Relaxed structures from a DFT study of a free-standing 0.93 nm diameter [110] nanowire of CoAl (Pm-3m); 24 atoms per repeat

They can include metastable forms, forms that only their symmetry keeps from distorting, and reference structures, such as a clean host or a free molecule. Many lattices were held, and may come from another functional.

A wire (12 Al and 12 Co atoms), relaxed in PBEsol:
24
Lattice="3.9926 0 0 0 19.7 0 0 -9.85 17.0607" pbc="T F F"
Al 1.996 3.912 4.455
Al 0 5.938 4.456
Co 0 3.893 5.713
Co 1.996 5.957 5.713
Co 1.996 2.067 5.887
Co 0 7.783 5.887
Al 0 1.833 7.138
Al 1.996 3.981 7.148
Al 0 5.869 7.148
Al 1.996 8.017 7.138
Co 1.996 2.028 8.53
Co 0 3.909 8.53
Co 1.996 5.941 8.53
Co 0 7.822 8.53
Al 0 1.833 9.922
Al 1.996 3.981 9.913
Al 0 5.869 9.913
Al 1.996 8.017 9.922
Co 1.996 2.067 11.173
Co 0 7.783 11.173
Co 0 3.893 11.347
Co 1.996 5.957 11.347
Al 1.996 3.912 12.605
Al 0 5.938 12.605

A wire (12 Al and 12 Co atoms, net moment 6.4 μB), relaxed in PBEsol:
24
Lattice="3.9926 0 0 0 19.7 0 0 -9.85 17.0607" pbc="T F F"
Al 1.996 3.92 4.483
Al 0 5.93 4.483
Co 0 3.878 5.733
Co 1.996 5.972 5.733
Co 1.996 2.038 5.911
Co 0 7.812 5.911
Al 0 1.802 7.165
Al 1.996 3.979 7.164
Al 0 5.871 7.164
Al 1.996 8.048 7.165
Co 1.996 2.01 8.53
Co 0 3.914 8.53
Co 1.996 5.936 8.53
Co 0 7.84 8.53
Al 0 1.802 9.895
Al 1.996 3.979 9.897
Al 0 5.871 9.897
Al 1.996 8.049 9.895
Co 1.996 2.038 11.15
Co 0 7.812 11.15
Co 0 3.878 11.328
Co 1.996 5.972 11.328
Al 1.996 3.92 12.578
Al 0 5.93 12.578
